Relaxed structures from a DFT study of N on Si's site next to interstitial O in Si (Fd-3m)

They can include metastable forms, forms that only their symmetry keeps from distorting, and reference structures, such as a clean host or a free molecule. Many lattices were held, and may come from another functional. Learned potentials proposed many of the starting structures, and made any amorphous part.

A supercell with the defect (1 N, 1 O and 215 Si atoms, net moment 1 μB), relaxed in r2SCAN:
217
Lattice="16.3327 0 0 0 0 16.3327 0 -16.3327 0" pbc="T T T"
Si 14.286 -1.497 0.349
Si 0.299 -15.774 0.501
Si 6.105 -15.655 0.679
Si 11.504 -15.582 0.68
Si 3.314 -13.008 0.669
Si 8.819 -12.913 0.68
Si 14.251 -12.893 0.699
Si 0.674 -10.209 0.681
Si 6.112 -10.237 0.674
Si 11.553 -10.189 0.683
Si 3.447 -7.529 0.678
Si 8.864 -7.453 0.669
Si 14.292 -7.482 0.68
Si 0.783 -4.879 0.702
Si 6.12 -4.757 0.677
Si 11.651 -4.657 0.654
Si 3.37 -2.048 0.678
Si 8.841 -2.028 0.674
O 15.434 -2.373 1.074
Si 1.87 -0.708 1.922
Si 4.724 -14.309 2.033
Si 15.604 -14.288 2.023
Si 2.027 -11.584 2.036
Si 7.467 -11.571 2.048
Si 4.785 -8.877 2.046
Si 10.2 -8.825 2.041
Si 15.651 -8.845 2.044
Si 7.488 -6.114 2.036
Si 12.942 -6.091 2.021
Si 4.753 -3.397 2.04
Si 10.22 -3.381 2.024
Si 7.475 -0.675 2.039
Si 12.893 -0.581 2.009
Si 10.163 -14.253 2.055
Si 12.906 -11.537 2.058
Si 2.118 -6.202 2.07
Si 15.908 -3.517 2.155
Si 3.299 -15.68 3.315
Si 8.832 -15.648 3.406
Si 14.275 -15.634 3.416
Si 0.663 -12.945 3.386
Si 6.098 -12.944 3.397
Si 11.559 -12.922 3.412
Si 3.402 -10.228 3.398
Si 8.843 -10.206 3.399
Si 14.284 -10.195 3.413
Si 0.692 -7.507 3.414
Si 6.14 -7.495 3.397
Si 11.573 -7.459 3.388
Si 3.431 -4.781 3.418
Si 8.857 -4.751 3.387
Si 14.313 -4.75 3.386
Si 6.115 -2.039 3.399
Si 11.591 -2.021 3.365
Si 0.776 -2.069 3.513
Si 2.023 -14.304 4.744
Si 12.944 -3.385 4.741
Si 4.714 -0.676 4.718
Si 10.223 -0.673 4.745
Si 7.469 -14.291 4.765
Si 12.921 -14.282 4.782
Si 4.757 -11.58 4.769
Si 10.203 -11.562 4.769
Si 15.642 -11.578 4.757
Si 2.046 -8.871 4.771
Si 7.491 -8.85 4.766
Si 12.928 -8.824 4.762
Si 4.789 -6.14 4.769
Si 10.21 -6.111 4.757
Si 15.669 -6.123 4.76
Si 2.119 -3.43 4.836
Si 7.492 -3.395 4.754
Si 15.649 -0.69 4.762
Si 0.671 -15.656 6.124
Si 6.095 -15.657 6.104
Si 11.563 -15.65 6.132
Si 3.39 -12.948 6.117
Si 8.839 -12.93 6.126
Si 14.286 -12.925 6.137
Si 0.68 -10.23 6.127
Si 6.124 -10.213 6.124
Si 11.57 -10.199 6.124
Si 3.41 -7.499 6.122
Si 8.855 -7.484 6.12
Si 14.3 -7.481 6.129
Si 0.692 -4.774 6.14
Si 6.146 -4.769 6.123
Si 11.58 -4.749 6.108
Si 8.86 -2.036 6.11
Si 14.291 -2.041 6.129
Si 3.444 -2.04 6.161
Si 4.754 -14.298 7.485
Si 10.203 -14.288 7.491
Si 15.649 -14.294 7.492
Si 2.037 -11.589 7.491
Si 7.483 -11.57 7.488
Si 12.927 -11.562 7.494
Si 4.767 -8.855 7.489
Si 15.654 -8.865 7.488
Si 10.211 -8.842 7.485
Si 2.052 -6.142 7.489
Si 7.5 -6.128 7.487
Si 12.937 -6.11 7.48
Si 4.8 -3.408 7.498
Si 10.218 -3.395 7.479
Si 15.656 -3.404 7.487
Si 2.042 -0.682 7.487
Si 7.493 -0.676 7.467
Si 12.929 -0.679 7.49
Si 6.121 -12.937 8.844
Si 3.404 -10.222 8.845
Si 8.848 -10.207 8.845
Si 0.687 -7.506 8.843
Si 6.131 -7.49 8.845
Si 11.578 -7.481 8.839
Si 3.418 -4.773 8.84
Si 8.863 -4.764 8.843
Si 0.683 -2.044 8.85
Si 6.153 -2.042 8.843
Si 3.397 -15.657 8.855
Si 8.854 -15.653 8.859
Si 14.291 -15.655 8.855
Si 0.676 -12.943 8.863
Si 11.567 -12.929 8.853
Si 14.294 -10.222 8.87
Si 14.296 -4.759 8.854
Si 11.573 -2.039 8.855
Si 2.034 -14.303 10.226
Si 7.481 -14.293 10.211
Si 12.932 -14.292 10.217
Si 4.764 -11.578 10.21
Si 10.206 -11.565 10.211
Si 15.647 -11.599 10.241
Si 2.044 -8.862 10.208
Si 7.49 -8.848 10.209
Si 12.935 -8.838 10.211
Si 4.772 -6.132 10.21
Si 10.223 -6.123 10.206
Si 15.66 -6.138 10.194
Si 2.055 -3.411 10.194
Si 7.5 -3.403 10.202
Si 12.938 -3.391 10.221
Si 4.78 -0.686 10.193
Si 10.236 -0.673 10.236
Si 15.654 -0.684 10.216
Si 0.701 -4.786 11.545
Si 3.428 -2.06 11.547
Si 0.678 -15.671 11.594
Si 6.113 -15.651 11.572
Si 11.62 -15.649 11.621
Si 14.289 -12.977 11.619
Si 3.397 -12.934 11.574
Si 8.844 -12.931 11.569
Si 0.676 -10.213 11.574
Si 6.128 -10.214 11.568
Si 11.573 -10.203 11.567
Si 3.409 -7.502 11.568
Si 8.858 -7.486 11.564
Si 14.295 -7.475 11.575
Si 6.141 -4.769 11.565
Si 11.576 -4.758 11.573
Si 8.838 -2.032 11.561
Si 14.3 -2.034 11.594
Si 4.745 -14.297 12.94
Si 10.207 -14.287 12.932
Si 2.04 -11.567 12.931
Si 7.482 -11.572 12.936
Si 12.929 -11.565 12.931
Si 4.77 -8.857 12.934
Si 10.214 -8.84 12.933
Si 15.651 -8.845 12.932
Si 2.051 -6.137 12.924
Si 7.502 -6.128 12.929
Si 12.946 -6.103 12.945
Si 4.777 -3.413 12.924
Si 10.19 -3.394 12.906
Si 15.676 -3.425 12.901
Si 2.068 -0.709 12.91
Si 7.477 -0.676 12.929
Si 15.655 -14.35 13.009
Si 13.014 -0.658 13.026
Si 0.792 -2.164 14.205
Si 11.523 -2.008 14.244
Si 3.374 -15.667 14.293
Si 8.828 -15.638 14.289
Si 0.672 -12.92 14.288
Si 6.105 -12.931 14.293
Si 11.546 -12.903 14.283
Si 3.397 -10.212 14.294
Si 8.844 -10.202 14.289
Si 14.286 -10.203 14.294
Si 0.678 -7.483 14.291
Si 6.14 -7.495 14.285
Si 11.576 -7.469 14.291
Si 3.428 -4.792 14.279
Si 8.853 -4.753 14.29
Si 14.312 -4.723 14.301
Si 6.117 -2.039 14.292
Si 14.373 -15.671 14.537
Si 1.901 -14.397 15.636
Si 4.785 -6.142 15.649
Si 7.484 -3.396 15.649
Si 12.99 -3.227 15.574
Si 10.191 -0.655 15.646
Si 7.466 -14.285 15.655
Si 12.89 -14.237 15.663
Si 4.713 -11.61 15.659
Si 10.193 -11.555 15.659
Si 15.639 -11.566 15.658
Si 2.04 -8.848 15.654
Si 7.491 -8.848 15.655
Si 12.926 -8.839 15.653
Si 10.257 -6.068 15.652
Si 15.657 -6.12 15.662
Si 2.071 -3.459 15.659
Si 4.742 -0.688 15.654
N 15.232 -0.198 15.881

A supercell with the defect (1 N, 1 O and 63 Si atoms, net moment 1 μB), relaxed in r2SCAN:
65
Lattice="10.8884 0 0 0 0 10.8885 0 -10.8885 0" pbc="T T T"
Si 3.398 -1.493 0.346
Si 5.749 -10.318 0.504
Si 0.617 -10.156 0.675
Si 8.816 -7.55 0.662
Si 3.359 -7.445 0.703
Si 6.215 -4.869 0.699
Si 0.726 -4.666 0.657
Si 8.808 -2.033 0.675
O 4.523 -2.392 1.079
Si 7.323 -0.694 1.932
Si 4.716 -8.843 2.022
Si 2.026 -6.066 2.048
Si 10.205 -3.372 2.028
Si 2.014 -0.582 2.009
Si 10.167 -8.84 2.055
Si 7.544 -6.194 2.064
Si 5.011 -3.522 2.165
Si 8.764 -10.235 3.34
Si 3.388 -10.187 3.424
Si 0.678 -7.477 3.396
Si 6.126 -7.527 3.392
Si 3.422 -4.757 3.418
Si 8.886 -4.778 3.395
Si 0.708 -2.024 3.363
Si 6.211 -2.058 3.508
Si 10.223 -0.668 4.722
Si 7.471 -8.875 4.767
Si 2.038 -8.825 4.787
Si 4.773 -6.166 4.766
Si 10.228 -6.128 4.772
Si 2.059 -3.372 4.759
Si 7.566 -3.428 4.805
Si 4.757 -0.687 4.77
Si 6.112 -10.227 6.145
Si 8.849 -7.503 6.11
Si 0.711 -4.759 6.116
Si 6.15 -4.796 6.104
Si 8.907 -2.045 6.115
Si 0.705 -10.203 6.153
Si 3.412 -7.515 6.18
Si 3.405 -2.029 6.155
Si 10.2 -8.847 7.491
Si 2.067 -6.099 7.504
Si 7.499 -6.139 7.482
Si 4.785 -3.427 7.451
Si 10.226 -3.41 7.472
Si 7.515 -0.698 7.456
Si 4.766 -8.9 7.561
Si 2.11 -0.651 7.575
Si 6.238 -2.165 8.747
Si 8.808 -10.202 8.842
Si 0.674 -7.465 8.829
Si 6.11 -7.469 8.844
Si 8.871 -4.781 8.833
Si 0.633 -2.005 8.809
Si 3.422 -4.716 8.864
Si 3.486 -10.226 9.091
Si 2.095 -3.223 10.133
Si 7.359 -8.924 10.199
Si 2.006 -8.799 10.222
Si 4.752 -6.115 10.226
Si 10.228 -6.115 10.213
Si 7.51 -3.45 10.214
Si 10.171 -0.661 10.204
N 4.355 -0.195 10.43

A supercell with the defect (1 N, 1 O and 63 Si atoms, net moment 1 μB), relaxed in HSE06:
65
Lattice="10.8884 0 0 0 0 10.8885 0 -10.8885 0" pbc="T T T"
Si 3.395 -1.489 0.345
Si 5.746 -10.318 0.503
Si 0.614 -10.153 0.676
Si 8.814 -7.55 0.661
Si 3.359 -7.443 0.704
Si 6.214 -4.866 0.699
Si 0.727 -4.665 0.655
Si 8.809 -2.032 0.675
O 4.503 -2.4 1.082
Si 7.322 -0.694 1.93
Si 4.715 -8.842 2.022
Si 2.026 -6.064 2.048
Si 10.206 -3.371 2.027
Si 2.012 -0.576 2.008
Si 10.165 -8.839 2.056
Si 7.544 -6.193 2.063
Si 5.008 -3.521 2.165
Si 8.764 -10.236 3.341
Si 3.387 -10.185 3.426
Si 0.677 -7.476 3.396
Si 6.127 -7.529 3.391
Si 3.424 -4.761 3.423
Si 8.886 -4.778 3.394
Si 0.71 -2.024 3.362
Si 6.209 -2.057 3.506
Si 10.226 -0.669 4.721
Si 7.472 -8.876 4.768
Si 2.039 -8.823 4.788
Si 4.775 -6.17 4.768
Si 10.228 -6.127 4.772
Si 2.061 -3.372 4.759
Si 7.565 -3.427 4.802
Si 4.757 -0.685 4.771
Si 6.112 -10.227 6.147
Si 8.85 -7.503 6.111
Si 0.711 -4.759 6.116
Si 6.151 -4.798 6.102
Si 8.907 -2.045 6.112
Si 0.706 -10.203 6.154
Si 3.412 -7.516 6.184
Si 3.405 -2.029 6.156
Si 4.786 -3.43 7.447
Si 10.201 -8.847 7.491
Si 2.067 -6.098 7.504
Si 7.501 -6.139 7.482
Si 10.225 -3.41 7.47
Si 7.519 -0.699 7.452
Si 4.767 -8.901 7.565
Si 2.112 -0.651 7.577
Si 6.245 -2.171 8.741
Si 8.806 -10.203 8.842
Si 0.676 -7.467 8.829
Si 6.111 -7.468 8.845
Si 8.874 -4.784 8.833
Si 0.629 -2.003 8.806
Si 3.421 -4.714 8.863
Si 3.49 -10.229 9.099
Si 2.092 -3.219 10.129
Si 7.358 -8.924 10.199
Si 2.009 -8.799 10.224
Si 4.753 -6.113 10.225
Si 10.23 -6.118 10.214
Si 7.516 -3.453 10.213
Si 10.171 -0.66 10.204
N 4.358 -0.196 10.435

A supercell with the defect (1 N, 1 O and 63 Si atoms, net moment 1 μB), relaxed in PBEsol:
65
Lattice="10.8884 0 0 0 0 10.8885 0 -10.8885 0" pbc="T T T"
Si 3.403 -1.497 0.333
Si 5.753 -10.323 0.497
Si 0.619 -10.162 0.674
Si 8.822 -7.555 0.659
Si 3.356 -7.451 0.705
Si 6.218 -4.879 0.7
Si 0.728 -4.662 0.654
Si 8.805 -2.033 0.679
O 4.551 -2.399 1.058
Si 7.318 -0.689 1.927
Si 4.72 -8.849 2.018
Si 2.023 -6.065 2.047
Si 10.205 -3.371 2.028
Si 2.023 -0.586 2.007
Si 10.17 -8.844 2.058
Si 7.552 -6.201 2.069
Si 5.019 -3.53 2.173
Si 8.758 -10.237 3.336
Si 3.391 -10.186 3.426
Si 0.678 -7.477 3.395
Si 6.125 -7.529 3.392
Si 3.418 -4.756 3.42
Si 8.888 -4.777 3.396
Si 0.708 -2.024 3.363
Si 6.213 -2.051 3.511
Si 10.221 -0.662 4.72
Si 7.47 -8.877 4.768
Si 2.04 -8.822 4.787
Si 4.772 -6.164 4.765
Si 10.229 -6.129 4.774
Si 2.055 -3.371 4.761
Si 7.568 -3.427 4.807
Si 4.753 -0.687 4.773
Si 6.111 -10.227 6.145
Si 8.849 -7.504 6.11
Si 0.713 -4.762 6.119
Si 6.15 -4.792 6.105
Si 8.907 -2.044 6.119
Si 0.706 -10.203 6.153
Si 3.414 -7.513 6.18
Si 3.401 -2.031 6.159
Si 10.199 -8.848 7.49
Si 2.07 -6.101 7.506
Si 7.498 -6.138 7.483
Si 4.785 -3.422 7.457
Si 10.225 -3.412 7.473
Si 7.508 -0.699 7.463
Si 4.766 -8.899 7.558
Si 2.111 -0.648 7.576
Si 8.805 -10.198 8.843
Si 0.671 -7.464 8.827
Si 6.108 -7.468 8.845
Si 8.864 -4.775 8.833
Si 6.209 -2.141 8.774
Si 0.627 -2 8.807
Si 3.421 -4.717 8.867
Si 3.489 -10.225 9.082
Si 2.094 -3.22 10.13
Si 7.359 -8.923 10.204
Si 2.006 -8.803 10.219
Si 4.748 -6.118 10.228
Si 10.226 -6.109 10.214
Si 7.499 -3.445 10.217
Si 10.166 -0.661 10.205
N 4.375 -0.206 10.409

A supercell with the defect (1 N, 1 O and 63 Si atoms, net moment 1 μB), relaxed in RPBE:
65
Lattice="10.8884 0 0 0 0 10.8885 0 -10.8885 0" pbc="T T T"
Si 3.393 -1.5 0.335
Si 5.761 -10.316 0.501
Si 0.619 -10.16 0.674
Si 8.824 -7.553 0.658
Si 3.358 -7.448 0.703
Si 6.223 -4.881 0.702
Si 0.727 -4.663 0.654
Si 8.807 -2.032 0.678
O 4.534 -2.419 1.054
Si 7.323 -0.688 1.93
Si 4.72 -8.845 2.02
Si 2.024 -6.065 2.047
Si 10.205 -3.371 2.028
Si 2.019 -0.583 2.009
Si 10.17 -8.843 2.057
Si 7.554 -6.203 2.069
Si 5.019 -3.54 2.178
Si 8.761 -10.236 3.338
Si 3.391 -10.186 3.425
Si 0.678 -7.476 3.395
Si 6.126 -7.528 3.393
Si 3.419 -4.762 3.425
Si 8.888 -4.777 3.396
Si 0.709 -2.024 3.364
Si 6.212 -2.052 3.509
Si 10.222 -0.664 4.721
Si 7.471 -8.876 4.768
Si 2.038 -8.823 4.786
Si 4.773 -6.166 4.77
Si 10.229 -6.128 4.774
Si 2.057 -3.371 4.761
Si 7.566 -3.427 4.806
Si 4.755 -0.687 4.772
Si 6.112 -10.226 6.145
Si 8.848 -7.502 6.11
Si 0.712 -4.759 6.118
Si 6.148 -4.791 6.108
Si 8.904 -2.042 6.117
Si 0.704 -10.202 6.151
Si 3.412 -7.513 6.181
Si 3.402 -2.029 6.158
Si 10.199 -8.847 7.49
Si 2.069 -6.098 7.506
Si 7.498 -6.137 7.484
Si 4.785 -3.421 7.458
Si 10.222 -3.411 7.471
Si 7.509 -0.698 7.463
Si 4.765 -8.898 7.557
Si 2.108 -0.647 7.573
Si 8.807 -10.199 8.842
Si 0.672 -7.463 8.827
Si 6.109 -7.468 8.845
Si 8.865 -4.775 8.835
Si 6.216 -2.143 8.772
Si 0.626 -2 8.804
Si 3.421 -4.715 8.868
Si 3.484 -10.222 9.077
Si 2.087 -3.223 10.129
Si 7.362 -8.921 10.202
Si 2.006 -8.8 10.219
Si 4.751 -6.116 10.228
Si 10.227 -6.11 10.214
Si 7.503 -3.446 10.217
Si 10.168 -0.661 10.204
N 4.377 -0.211 10.404
